Relaxed structures from a DFT study of an ordered monolayer of the thiol C18H38S (R-SH → RS* + ½ H2, R = octadecyl) on bare Cu(100)

They can include metastable forms, forms that only their symmetry keeps from distorting, and reference structures, such as a clean host or a free molecule. Many lattices were held, and may come from another functional. Learned potentials proposed many of the starting structures, and made any amorphous part.

A slab (36 C, 24 Cu, 74 H and 2 S atoms), relaxed in rev-vdW-DF2 with the first 12 atoms held:
136
Lattice="2.5175 7.5525 0 -5.035 0 0 0 0 48" pbc="T T F"
Cu -3.776 1.259 1
Cu -1.259 1.259 1
Cu -1.259 3.776 1
Cu 1.259 3.776 1
Cu -1.259 6.294 1
Cu 1.259 6.294 1
Cu -2.518 0 2.78
Cu 0 0 2.78
Cu -2.518 2.518 2.78
Cu 0 2.518 2.78
Cu -2.517 5.035 2.78
Cu 0 5.035 2.78
Cu -3.775 1.273 4.616
Cu 1.242 3.784 4.607
Cu -1.263 6.263 4.628
Cu 1.267 6.285 4.623
Cu -1.246 1.263 4.657
Cu -1.26 3.791 4.651
Cu -2.456 0.026 6.393
Cu -0.017 0.036 6.464
Cu -2.486 2.479 6.456
Cu -0.05 2.493 6.471
Cu -2.548 5.027 6.456
Cu -0.032 5.07 6.562
S -3.785 3.695 7.958
S -1.185 6.69 8.045
H -2.788 1.061 9.213
C -3.232 0.112 9.558
C 1.267 4.124 9.771
H -0.784 4.783 9.845
H -3.302 5.123 9.807
H -0.118 1.008 9.902
H 0.062 7.078 10.078
H -3.085 3.408 10.254
C -4.46 0.323 10.424
H -0.547 3.115 10.383
C -0.11 4.129 10.426
H -2.483 6.914 10.516
C -4.148 0.832 11.83
H -3.638 1.814 11.784
C -0.025 4.609 11.883
H 0.453 5.609 11.906
H -2.038 5.39 12.068
H -1.082 1.648 12.187
H -3.436 0.143 12.321
H 0.652 3.944 12.45
H -1.874 3.702 12.558
C -1.373 4.689 12.604
C -0.381 0.941 12.67
H 1.62 7.512 12.659
C -0.15 1.358 14.118
H 0.366 2.338 14.149
C -1.25 5.12 14.069
H -0.746 6.106 14.118
H 1.786 5.925 14.293
H -2.131 2.166 14.415
H -4.499 0.64 14.606
H -0.583 4.417 14.602
H -3.103 4.223 14.736
H -1.973 0.463 14.846
C -2.588 5.201 14.806
C -1.453 1.441 14.905
C -2.453 5.592 16.279
C -1.274 1.825 16.369
H -0.747 2.798 16.435
H -1.935 6.568 16.354
H 0.59 6.408 16.514
H -3.255 2.649 16.623
H -1.795 4.864 16.792
H -0.612 1.091 16.866
H 0.723 4.7 16.936
H -3.125 0.94 17.043
C 1.245 5.673 17.018
C -2.598 1.911 17.122
C 1.383 6.046 18.495
C -2.443 2.282 18.594
H 1.909 7.019 18.579
H -1.913 3.251 18.674
H -0.606 6.868 18.736
H 0.61 3.113 18.833
H -2.998 5.31 19
H -1.791 1.542 19.094
H -4.305 1.401 19.249
H -0.478 5.158 19.153
C 0.049 6.13 19.237
C -3.774 2.37 19.334
C 0.195 6.499 20.714
C -3.624 2.736 20.808
H 0.723 7.469 20.797
H -3.092 3.705 20.891
H -1.791 7.325 20.968
H -0.571 3.566 21.056
H 0.849 5.759 21.214
H -2.971 1.995 21.306
H -1.664 5.614 21.386
H -0.448 1.855 21.473
C -1.135 6.585 21.464
C 0.083 2.825 21.553
C -0.974 6.955 22.939
H -2.962 0.373 23.015
C 0.244 3.193 23.026
H 0.774 4.164 23.102
H -0.44 0.227 23.213
H -1.739 4.017 23.295
H -0.314 6.216 23.432
H -4.131 2.454 23.519
H -2.823 6.071 23.637
H -1.604 2.308 23.718
C -2.294 7.043 23.704
C -1.076 3.28 23.788
H -4.103 0.84 25.237
C -2.112 7.419 25.174
C -0.894 3.655 25.257
H -0.37 4.63 25.319
H -1.578 0.681 25.474
H -2.879 4.464 25.557
H -0.22 2.923 25.74
H -1.441 6.686 25.66
H 1.091 6.53 25.909
H -2.722 2.76 25.989
C -2.201 3.736 26.042
C 1.615 7.505 25.96
C -0.702 0.344 27.425
H -0.181 1.32 27.466
C -2 4.127 27.507
H -1.482 5.103 27.548
H -2.704 1.144 27.749
H 1.028 4.917 27.827
H -2.539 7.173 27.908
H -1.318 3.404 27.988
C -2.008 0.428 28.212
H 0.002 7.002 28.242
H -3.808 3.225 28.328
C -3.306 4.206 28.293
H -1.837 0.747 29.252
H -3.138 4.531 29.332

A slab (36 C, 24 Cu, 74 H and 2 S atoms), relaxed in rev-vdW-DF2 with the first 12 atoms held:
136
Lattice="5.035 0 0 0 7.5525 0 0 0 48" pbc="T T F"
Cu 1.259 1.259 1
Cu 3.776 1.259 1
Cu 1.259 3.776 1
Cu 3.776 3.776 1
Cu 1.259 6.294 1
Cu 3.776 6.294 1
Cu 0 0 2.78
Cu 2.518 0 2.78
Cu 0 2.518 2.78
Cu 2.518 2.518 2.78
Cu 0 5.035 2.78
Cu 2.518 5.035 2.78
Cu 1.262 1.247 4.645
Cu 3.769 1.237 4.597
Cu 1.264 3.76 4.631
Cu 3.781 3.792 4.63
Cu 1.251 6.315 4.594
Cu 3.781 6.306 4.645
Cu 0.032 2.547 6.423
Cu 2.552 5.005 6.422
Cu 5.011 0.023 6.501
Cu 2.497 2.544 6.456
Cu 5.016 5.01 6.454
Cu 2.494 7.533 6.493
S 3.804 1.52 8.015
S 1.289 6.051 8.002
H 4.376 3.373 9.455
H 1.851 4.229 9.48
C 4.126 2.319 9.665
C 1.605 5.288 9.669
H 1.124 1.627 9.837
H 3.638 5.983 9.832
H 3.173 2.288 10.219
H 0.65 5.332 10.219
C 0.195 1.613 10.438
C 2.71 6.001 10.434
H 4.964 0.548 10.568
H 2.444 7.068 10.557
H 0.716 3.323 11.665
H 3.234 4.299 11.669
C 0.418 2.267 11.807
C 2.935 5.356 11.807
H 2.424 1.519 12.143
H 4.94 6.108 12.14
H 4.491 2.297 12.354
H 1.973 5.327 12.354
C 1.457 1.563 12.68
C 3.973 6.064 12.677
H 1.152 0.512 12.843
H 3.667 7.116 12.837
H 1.958 3.305 13.863
H 4.474 4.325 13.865
C 1.658 2.253 14.03
C 4.175 5.378 14.03
H 3.663 1.531 14.398
H 1.145 6.1 14.396
H 0.688 2.297 14.564
H 3.205 5.336 14.563
C 2.691 1.57 14.927
C 0.172 6.063 14.924
H 2.394 0.516 15.093
H 4.912 7.117 15.089
H 3.174 3.318 16.109
H 0.653 4.316 16.111
C 2.877 2.265 16.276
C 0.358 5.371 16.275
H 2.364 6.086 16.649
H 4.882 1.547 16.65
H 1.904 2.304 16.803
H 4.419 5.334 16.802
C 3.907 1.582 17.175
C 1.389 6.053 17.174
H 3.613 0.528 17.337
H 1.095 7.108 17.335
H 4.383 3.327 18.368
H 1.862 4.309 18.369
C 4.088 2.271 18.528
C 1.568 5.365 18.528
H 1.058 1.553 18.901
H 3.574 6.082 18.9
H 3.114 2.306 19.054
H 0.594 5.332 19.053
C 0.083 1.586 19.426
C 2.599 6.049 19.426
H 4.824 0.531 19.584
H 2.305 7.105 19.584
H 0.557 3.326 20.624
H 3.074 4.308 20.623
C 0.263 2.271 20.781
C 2.779 5.364 20.78
H 2.268 1.554 21.156
H 4.785 6.08 21.154
H 4.323 2.303 21.306
H 1.805 5.331 21.306
C 1.292 1.584 21.679
C 3.809 6.05 21.678
H 0.998 0.528 21.834
H 3.516 7.106 21.834
H 1.762 3.323 22.88
H 4.279 4.31 22.879
C 1.467 2.267 23.036
C 3.985 5.366 23.034
H 3.47 1.549 23.419
H 0.955 6.082 23.417
H 0.49 2.3 23.556
H 3.009 5.335 23.556
C 2.493 1.582 23.939
C 5.012 6.051 23.937
H 2.197 0.527 24.097
H 4.718 7.106 24.094
H 2.961 3.325 25.131
H 0.442 4.307 25.13
C 2.664 2.271 25.292
C 0.147 5.362 25.291
H 4.66 1.538 25.68
H 2.146 6.088 25.68
H 1.685 2.309 25.807
H 4.203 5.327 25.806
C 3.685 1.59 26.204
C 1.17 6.041 26.202
H 3.38 0.541 26.38
H 0.868 7.092 26.375
H 4.18 3.347 27.357
H 1.656 4.287 27.362
C 3.876 2.301 27.545
C 1.354 5.333 27.546
H 0.845 1.541 27.936
H 3.36 6.086 27.944
H 2.906 2.357 28.073
H 0.383 5.281 28.07
C 4.906 1.62 28.445
C 2.382 6.013 28.448
H 4.589 0.599 28.713
H 2.068 7.037 28.71
H 0.028 2.18 29.381
H 2.531 5.456 29.387

A slab (36 C, 24 Cu, 74 H and 2 S atoms), relaxed in rev-vdW-DF2 with the first 12 atoms held:
136
Lattice="2.5175 7.5525 0 -5.035 0 0 0 0 48" pbc="T T F"
Cu -3.776 1.259 1
Cu -1.259 1.259 1
Cu -1.259 3.776 1
Cu 1.259 3.776 1
Cu -1.259 6.294 1
Cu 1.259 6.294 1
Cu -2.518 0 2.78
Cu 0 0 2.78
Cu -2.518 2.518 2.78
Cu 0 2.518 2.78
Cu -2.517 5.035 2.78
Cu 0 5.035 2.78
Cu -1.269 1.257 4.623
Cu -3.759 3.774 4.629
Cu -1.252 3.782 4.577
Cu -3.786 1.25 4.675
Cu -1.278 6.308 4.656
Cu 1.245 6.287 4.651
Cu 0.055 2.493 6.426
Cu 0.046 5.064 6.44
Cu -2.52 2.5 6.471
Cu -2.523 5.056 6.451
Cu -0.11 7.54 6.502
Cu 2.468 7.525 6.54
S -1.159 3.763 7.901
S -1.394 0.374 8.333
H 1.083 5.654 9.23
H -0.263 2.397 9.647
C -0.827 3.343 9.676
C 0.942 6.659 9.661
H -2.781 2.487 9.902
H -1.17 6.228 9.857
H -0.187 4.138 10.082
H 1.78 6.857 10.349
H -3.238 0.293 10.391
C -2.124 3.19 10.446
C -0.393 6.789 10.406
H -2.655 4.159 10.478
H -1.388 1.688 11.819
C -1.88 2.68 11.866
H 0.149 5.304 11.904
C -0.29 6.32 11.866
H -2.322 5.62 12.136
H -3.864 1.878 12.172
H -1.17 3.348 12.389
H 0.432 6.972 12.396
C -1.617 6.314 12.63
H -2.084 7.317 12.565
C -3.169 2.579 12.674
H -3.679 3.563 12.664
H -2.448 1.16 14.142
C -2.952 2.147 14.121
C -1.474 5.919 14.103
H -0.977 4.93 14.169
H 0.094 1.357 14.432
H 1.555 5.142 14.355
H -2.257 2.852 14.614
H -0.795 6.629 14.612
H 1.726 6.844 14.789
C -4.251 2.075 14.916
H 0.274 3.058 14.866
C -2.805 5.86 14.858
C -2.658 5.473 16.332
H -3.541 0.707 16.435
C -4.055 1.687 16.379
H -2.151 4.49 16.402
H 0.378 4.679 16.587
H -1.008 0.892 16.671
H -1.987 6.193 16.837
H -3.373 2.412 16.864
H 0.534 6.385 17.01
H -0.844 2.598 17.091
C 1.047 5.406 17.085
C -0.33 1.619 17.157
C -0.15 1.243 18.625
H -3.321 4.052 18.638
C 1.197 5.03 18.561
H -4.664 0.267 18.693
H -0.796 4.224 18.819
H -2.137 0.435 18.899
H 0.521 1.975 19.114
H 1.863 5.759 19.061
H -0.65 5.933 19.237
H -1.989 2.144 19.317
C -0.131 4.957 19.314
C -1.468 1.168 19.39
C 0.024 4.585 20.79
C -1.298 0.796 20.86
H 0.547 3.611 20.869
H 1.745 7.375 20.933
H -1.965 3.769 21.05
H -0.766 7.532 21.127
H 0.685 5.32 21.288
H -0.633 1.531 21.353
H -3.143 1.689 21.547
C -1.303 4.505 21.546
H -1.827 5.478 21.47
C -2.619 0.715 21.62
C -1.141 4.132 23.019
C -2.449 0.341 23.091
H -0.615 3.159 23.094
H 0.596 6.922 23.163
H -3.127 3.31 23.287
H -1.915 7.074 23.363
H -0.48 4.868 23.515
H -1.785 1.078 23.583
H -2.991 5.019 23.712
H -4.294 1.23 23.786
C -2.463 4.046 23.781
C -3.768 0.257 23.855
H -1.762 2.696 25.318
C -2.289 3.669 25.252
C -1.071 7.433 25.324
H -0.544 6.46 25.389
H 0.76 2.853 25.535
H 1.98 6.619 25.612
H -1.622 4.403 25.742
H -2.918 0.614 25.811
H -0.388 0.772 26.044
C -3.603 3.582 26.028
H 0.908 4.557 25.973
C -2.382 7.349 26.102
H -2.893 2.214 27.538
C -3.414 3.188 27.493
H -1.672 5.985 27.615
C -2.193 6.96 27.568
H -0.383 2.384 27.801
H 0.836 6.165 27.872
H -2.739 3.913 27.983
H -4.034 0.133 28.055
C 0.309 3.102 28.269
H -0.202 4.079 28.295
C 1.529 6.879 28.343
H -1.494 0.306 28.37
H 0.472 2.783 29.311
H 1.689 6.557 29.384

A slab (36 C, 28 Cu, 74 H and 2 S atoms), relaxed in rev-vdW-DF2 with the first 14 atoms held:
140
Lattice="-7.5525 2.5175 0 -2.5175 -5.035 0 0 0 48" pbc="T T F"
Cu -3.776 -3.776 1
Cu -8.811 -1.259 1
Cu -6.294 -1.259 1
Cu -3.776 -1.259 1
Cu -1.259 -1.259 1
Cu -6.294 1.259 1
Cu -3.776 1.259 1
Cu -7.553 -2.517 2.78
Cu -5.035 -2.518 2.78
Cu -2.518 -2.518 2.78
Cu -7.553 0 2.78
Cu -5.035 0 2.78
Cu -2.518 0 2.78
Cu 0 0 2.78
Cu -3.779 -1.251 4.605
Cu -1.268 -1.26 4.629
Cu -8.798 -1.246 4.64
Cu -6.274 1.234 4.603
Cu -6.298 -3.767 4.679
Cu -3.791 -3.781 4.653
Cu -6.292 -1.266 4.674
Cu -2.561 -4.991 6.409
Cu -2.477 -2.563 6.455
Cu -7.543 -2.485 6.497
Cu -5.05 -2.549 6.509
Cu -7.572 -0.017 6.47
Cu -5.015 -0.015 6.528
Cu -2.496 0.019 6.487
S -6.447 1.37 7.946
S -3.734 -1.302 8.002
H -1.832 -3.598 9.397
H -0.501 -0.764 9.677
C -6.952 1.812 9.669
H -5.307 -1.085 9.809
C -4.203 -1.067 9.794
H -4.019 1.081 9.776
H -7.876 -1.798 9.981
C -8.978 -1.846 10.087
H -3.832 -1.954 10.336
H -2.552 0.24 10.287
H -6.557 1.026 10.333
C -3.655 0.229 10.381
H -1.625 -1.91 11.437
C -9.385 -1.549 11.531
H -2.938 -4.067 11.604
H -6.443 -2.465 11.857
H -5.159 0.355 11.942
C -4.055 0.407 11.852
H -7.737 -0.236 12.019
C -8.844 -0.231 12.079
H -9.043 -2.375 12.185
H -4.976 -3.274 12.416
H -3.669 -0.445 12.446
C -6.082 -3.314 12.469
C -1.722 -2.497 13.521
H -1.469 -0.345 13.482
H -2.829 -2.476 13.572
C -6.528 -3.121 13.921
H -6.345 -0.962 13.929
H -7.635 -3.145 13.97
C -1.168 -1.204 14.114
H -7.613 1.288 14.081
H -8.964 -0.835 14.151
H -4.915 -1.808 14.525
H -3.666 1.054 14.529
C -6.023 -1.82 14.55
H -3.883 -3.851 15.528
C -1.629 -0.965 15.549
H -2.737 -0.939 15.576
H -7.605 -1.601 16.013
C -6.496 -1.61 15.99
H -6.257 0.544 15.998
H -2.49 -4.744 16.151
H -1.335 -1.827 16.179
C -1.081 0.322 16.162
H -6.19 -2.476 16.608
C -5.969 -0.321 16.626
H -4.861 -0.34 16.621
C -4.086 -4.476 17.589
H -3.821 -2.328 17.577
H -2.677 0.588 17.595
H -7.571 -0.072 18.061
C -6.463 -0.098 18.057
H -6.198 2.053 18.061
C -3.545 -3.192 18.213
H -2.437 -3.223 18.215
H -1.289 -0.305 18.223
H -6.179 -0.965 18.684
C -5.926 1.186 18.694
H -4.818 1.155 18.701
C -4.048 -2.957 19.636
H -5.156 -2.924 19.63
H -3.778 -0.809 19.635
H -8.683 -1.467 20.121
H -7.541 1.448 20.113
C -6.433 1.418 20.118
H -3.777 -3.823 20.27
C -3.509 -1.676 20.269
H -2.401 -1.71 20.278
H -7.307 -2.367 20.77
C -8.415 -2.334 20.756
H -6.16 0.551 20.752
H -5.127 -1.41 21.678
C -4.02 -1.445 21.69
H -3.75 0.704 21.705
H -2.485 -4.586 22.165
C -8.93 -2.103 22.177
H -8.658 0.048 22.191
H -3.755 -2.316 22.322
C -3.481 -0.168 22.334
H -2.374 -0.203 22.345
H -8.664 -2.971 22.81
H -7.288 -0.859 22.839
C -8.395 -0.823 22.822
H -5.103 0.086 23.74
H -6.239 -2.834 23.782
C -3.996 0.053 23.756
H -2.469 -3.075 24.225
C -8.914 -0.601 24.242
H -1.082 -0.97 24.29
C -5.979 -3.709 24.41
H -4.872 -3.744 24.432
H -3.731 -0.822 24.381
H -8.659 -1.479 24.866
H -7.262 0.626 24.911
C -8.37 0.664 24.904
C -6.506 -3.488 25.829
H -5.094 1.584 25.801
H -6.219 -1.325 25.875
H -2.426 -1.595 26.323
C -1.321 -1.649 26.333
H -3.511 -4.527 26.408
C -5.965 -2.214 26.476
H -3.731 0.672 26.455
H -4.866 -2.25 26.562
H -8.619 -0.021 26.939
C -0.751 -0.394 26.994
H -7.205 2.066 27.07
H -6.373 -2.064 27.488
H -1.15 -0.251 28.01

A slab (36 C, 28 Cu, 74 H and 2 S atoms), relaxed in rev-vdW-DF2 with the first 14 atoms held:
140
Lattice="-7.5525 2.5175 0 -2.5175 -5.035 0 0 0 48" pbc="T T F"
Cu -3.776 -3.776 1
Cu -8.811 -1.259 1
Cu -6.294 -1.259 1
Cu -3.776 -1.259 1
Cu -1.259 -1.259 1
Cu -6.294 1.259 1
Cu -3.776 1.259 1
Cu -7.553 -2.517 2.78
Cu -5.035 -2.518 2.78
Cu -2.518 -2.518 2.78
Cu -7.553 0 2.78
Cu -5.035 0 2.78
Cu -2.518 0 2.78
Cu 0 0 2.78
Cu -6.294 -1.262 4.586
Cu -3.771 -1.262 4.639
Cu -1.265 -1.269 4.63
Cu -8.816 -1.229 4.646
Cu -6.274 1.257 4.645
Cu -3.785 -3.758 4.656
Cu -3.773 1.23 4.655
Cu -5.027 -2.569 6.438
Cu -10.059 -2.504 6.386
Cu -7.615 -2.538 6.468
Cu -5.004 0.019 6.483
Cu -2.458 0.015 6.508
Cu -7.557 0.056 6.45
Cu -2.513 -2.563 6.566
S -6.273 -1.376 7.918
S -2.798 -1.168 8.385
H -7.97 1.078 8.858
C -1.297 -1.177 9.47
C -6.072 -1.854 9.7
H -4.532 1.253 9.694
H -5.062 -2.288 9.773
H -1.155 -0.145 9.841
H -8.149 -2.406 9.913
H -1.863 -3.123 10.185
C -7.155 -2.801 10.195
H -6.084 -0.903 10.258
C -1.51 -2.165 10.614
H -8.093 0.141 11.101
H -3.41 -1.283 11.173
C -7.083 -2.955 11.721
C -2.504 -1.678 11.67
H -5.795 0.31 11.929
H -6.694 1.836 11.949
H -6.146 -3.475 12.002
H -3.415 -3.588 12.097
H -7.025 -1.948 12.18
H -2.058 -0.826 12.222
C -5.768 1.348 12.311
C -2.901 -2.777 12.654
H -1.99 -3.236 13.087
H -4.702 -1.802 13.361
C -3.803 -2.291 13.787
C -5.788 1.318 13.839
H -7.102 -0.39 14.034
H -7.938 1.171 14.011
H -4.78 -4.185 14.155
H -8.24 -2.679 14.224
H -4.887 0.794 14.213
H -3.274 -1.507 14.363
C -7.042 0.653 14.406
C -4.233 -3.412 14.732
H -3.332 -3.915 15.136
H -6.005 -2.424 15.488
C -5.107 -2.934 15.89
C -7.096 0.646 15.933
H -1.697 -2.011 16.09
H -8.418 -1.057 16.123
H -3.572 0.206 16.24
H -6.203 0.125 16.33
H -7.034 1.688 16.305
H -4.556 -2.168 16.471
C -8.357 -0.012 16.492
C -3.021 0.971 16.823
H -2.121 0.46 17.221
H -7.307 -3.079 17.591
C -6.41 -3.595 17.986
C -8.417 -0.013 18.019
H -2.166 -4.247 18.216
H -3.017 -2.695 18.179
H -4.882 -0.454 18.322
H -0.814 -1.486 18.386
H -7.519 -0.522 18.42
C -2.118 -3.201 18.581
H -5.856 -2.836 18.574
C -4.326 0.304 18.91
H -3.428 -0.214 19.302
H -6.089 1.289 19.691
C -2.175 -3.197 20.108
C -5.192 0.767 20.08
H -4.324 -3.398 20.273
H -0.929 0.1 20.316
H -6.196 -1.122 20.405
H -2.141 -2.15 20.471
H -8.82 -1.172 20.509
C -3.415 -3.887 20.675
H -4.634 1.519 20.672
C -5.628 -0.376 20.996
H -4.731 -0.906 21.373
H -7.374 0.618 21.806
C -3.468 -3.876 22.203
C -6.478 0.083 22.18
H -2.19 -0.6 22.427
H -3.096 0.92 22.376
H -7.504 -1.795 22.499
H -2.551 -4.351 22.604
H -3.45 -2.827 22.561
C -2.177 0.451 22.779
H -5.906 0.824 22.774
C -6.915 -1.065 23.089
H -6.019 -1.612 23.444
H -8.63 -0.054 23.942
C -7.737 -0.608 24.294
C -2.225 0.473 24.307
H -4.361 0.164 24.483
H -8.791 -2.471 24.609
H -3.404 -1.323 24.56
H -4.753 -3.51 24.655
H -1.292 0.029 24.707
C -3.427 -0.266 24.895
H -7.142 0.116 24.885
C -8.177 -1.76 25.197
H -7.285 -2.329 25.526
H -2.303 -3.251 26.092
C -8.969 -1.306 26.424
C -3.482 -0.223 26.423
H -5.618 -0.627 26.616
H -4.592 -2.077 26.723
H -7.523 1.857 26.749
H -2.534 -0.618 26.832
H -3.541 0.831 26.753
C -4.658 -1.011 27
H -8.353 -0.601 27.014
C -9.407 -2.471 27.311
H -6.018 2.002 27.686
H -4.689 -0.953 28.099
H -2.433 -4.644 28.183

A slab (36 C, 28 Cu, 74 H and 2 S atoms), relaxed in rev-vdW-DF2 with the first 14 atoms held:
140
Lattice="-7.5525 2.5175 0 -2.5175 -5.035 0 0 0 48" pbc="T T F"
Cu -3.776 -3.776 1
Cu -8.811 -1.259 1
Cu -6.294 -1.259 1
Cu -3.776 -1.259 1
Cu -1.259 -1.259 1
Cu -6.294 1.259 1
Cu -3.776 1.259 1
Cu -7.553 -2.517 2.78
Cu -5.035 -2.518 2.78
Cu -2.518 -2.518 2.78
Cu -7.553 0 2.78
Cu -5.035 0 2.78
Cu -2.518 0 2.78
Cu 0 0 2.78
Cu -3.77 -3.784 4.599
Cu -6.3 -1.27 4.636
Cu -6.308 1.28 4.611
Cu -3.777 1.258 4.627
Cu -8.815 -1.26 4.68
Cu -3.768 -1.25 4.657
Cu -1.259 -1.268 4.666
Cu -4.995 -0.028 6.44
Cu -7.545 -2.508 6.466
Cu -5.094 -2.462 6.452
Cu -2.483 -2.483 6.493
Cu -7.556 -0.039 6.48
Cu -2.546 -0.02 6.468
Cu -0.011 -0.023 6.549
S -3.841 -3.705 7.922
S -6.214 1.043 8.024
H -6.62 -0.761 9.582
H -9.166 -1.769 9.723
H -4.155 -0.405 9.662
C -6.205 0.253 9.712
C -3.728 -3.863 9.762
H -1.574 0.157 9.989
H -2.002 -2.61 10.133
H -4.441 -3.136 10.188
C -2.318 -3.658 10.299
C -4.803 0.225 10.303
H -6.898 0.84 10.34
H -4.374 1.246 10.263
C -4.791 -0.282 11.749
C -2.253 -4.023 11.785
H -7.721 -2.082 11.791
H -5.203 -1.31 11.787
H -2.72 -0.913 11.798
H -0.137 -0.013 11.917
H -8.005 -0.42 12.322
H -2.981 0.756 12.318
H -2.931 -3.363 12.363
C -8.405 -1.451 12.392
C -3.401 -0.267 12.386
H -5.476 0.34 12.359
C -8.383 -1.918 13.847
C -3.393 -0.718 13.846
H -6.314 -2.552 13.882
H -3.808 -1.742 13.919
H -1.315 -1.325 13.885
H -6.289 2.094 13.905
H -9.063 -1.28 14.448
H -6.569 -0.892 14.434
H -4.076 -0.074 14.434
H -1.59 0.338 14.415
C -6.994 -1.914 14.482
C -2.002 -0.689 14.479
C -6.994 -2.397 15.932
C -1.987 -1.153 15.934
H -4.928 -3.039 15.977
H -2.405 -2.178 15.997
H -7.466 0.746 15.965
H -4.906 1.618 15.98
H -7.675 -1.758 16.531
H -5.179 -1.379 16.527
H -2.669 -0.515 16.531
H -0.179 -0.112 16.512
C -5.608 -2.4 16.575
C -0.596 -1.137 16.566
C -5.612 -2.88 18.025
C -8.138 0.901 18.017
H -3.543 -3.515 18.073
H -8.561 -0.122 18.069
H -6.067 0.273 18.055
H -3.521 1.133 18.074
H -6.295 -2.243 18.622
H -3.801 -1.857 18.623
H -1.266 -0.981 18.618
H -6.327 1.93 18.608
C -4.226 -2.879 18.669
C -6.75 0.907 18.656
C -4.231 -3.361 20.119
H -7.173 -0.602 20.15
C -6.748 0.421 20.104
H -2.159 -3.988 20.171
H -4.677 -0.209 20.152
H -2.137 0.652 20.166
H -4.916 -2.725 20.715
H -2.425 -2.332 20.726
H -7.433 1.055 20.703
H -4.941 1.447 20.708
C -2.847 -3.356 20.767
C -5.364 0.424 20.75
C -2.855 -3.843 22.216
H -5.79 -1.089 22.239
C -5.371 -0.064 22.198
H -8.333 -1.941 22.277
H -3.299 -0.685 22.267
H -0.757 0.167 22.257
H -3.547 -3.213 22.81
H -8.612 -0.289 22.837
H -6.064 0.566 22.792
H -3.574 0.972 22.815
C -9.028 -1.315 22.872
C -3.993 -0.054 22.857
C -9.038 -1.808 24.319
H -4.422 -1.565 24.346
C -4.012 -0.536 24.306
H -6.959 -2.406 24.387
H -1.934 -1.139 24.401
H -6.931 2.199 24.354
H -2.186 -3.704 24.911
H -7.253 -0.758 24.948
H -4.717 0.089 24.889
H -2.231 0.517 24.938
C -7.661 -1.788 24.982
C -2.641 -0.511 24.98
C -7.667 -2.281 26.429
C -2.666 -0.987 26.433
H -5.564 -2.855 26.512
H -3.061 -2.019 26.47
H -5.547 1.722 26.461
H -8.115 0.96 26.564
H -8.374 -1.668 27.019
H -3.384 -0.369 27.004
C -6.284 -2.239 27.076
H -5.888 -1.21 27.098
C -1.295 -0.933 27.103
H -0.9 0.097 27.115
H -6.304 -2.613 28.112
H -1.337 -1.287 28.145

A slab (18 C, 16 Cu, 37 H and 1 S atoms), relaxed in rev-vdW-DF2 with the first 8 atoms held:
72
Lattice="5.035 0 0 0 5.035 0 0 0 48" pbc="T T F"
Cu 1.259 1.259 1
Cu 3.776 1.259 1
Cu 1.259 3.776 1
Cu 3.776 3.776 1
Cu 0 0 2.78
Cu 2.518 0 2.78
Cu 0 2.518 2.78
Cu 2.518 2.518 2.78
Cu 1.261 1.25 4.593
Cu 3.775 1.259 4.619
Cu 1.258 3.79 4.632
Cu 3.776 3.774 4.67
Cu 2.541 2.528 6.448
Cu 5.013 2.545 6.429
Cu 2.54 5.011 6.453
Cu 5.011 5.028 6.467
S 1.233 1.416 7.99
H 2.922 3.564 9.057
H 0.413 3.288 9.273
C 1.122 2.482 9.525
C 2.474 3.044 9.928
H 3.16 2.217 10.188
H 0.68 1.853 10.315
H 4.166 0.078 10.714
H 1.663 4.847 10.792
C 2.338 4.024 11.095
C 3.668 4.609 11.566
H 1.842 3.523 11.95
H 4.344 3.787 11.871
H 2.852 1.394 12.409
H 0.336 1.607 12.455
C 3.499 0.554 12.727
C 4.815 1.105 13.271
H 2.951 0.052 13.549
H 0.424 0.266 13.598
H 3.99 2.928 14.098
H 1.468 3.128 14.167
C 4.627 2.085 14.428
C 0.907 2.629 14.982
H 4.064 1.587 15.243
H 1.546 1.786 15.31
H 0.079 4.449 15.813
H 2.592 4.662 15.866
C 0.722 3.608 16.139
C 2.038 4.159 16.684
H 0.167 3.109 16.958
H 2.683 3.318 17.007
H 1.21 0.94 17.523
H 3.724 1.155 17.579
C 1.854 0.099 17.846
C 3.169 0.648 18.394
H 1.299 4.63 18.662
H 3.813 4.842 18.715
H 2.338 2.461 19.237
H 4.851 2.678 19.309
C 2.981 1.619 19.559
C 4.293 2.166 20.118
H 2.422 1.111 20.37
H 4.936 1.323 20.437
H 3.456 3.972 20.965
H 0.933 4.189 21.058
C 4.096 3.129 21.288
C 0.368 3.673 21.86
H 3.532 2.616 22.092
H 1.008 2.829 22.183
H 4.561 0.439 22.708
H 2.057 0.66 22.826
C 0.164 4.632 23.033
C 1.476 0.134 23.602
H 4.633 4.114 23.83
H 2.107 4.35 23.985
H 1.303 0.841 24.428
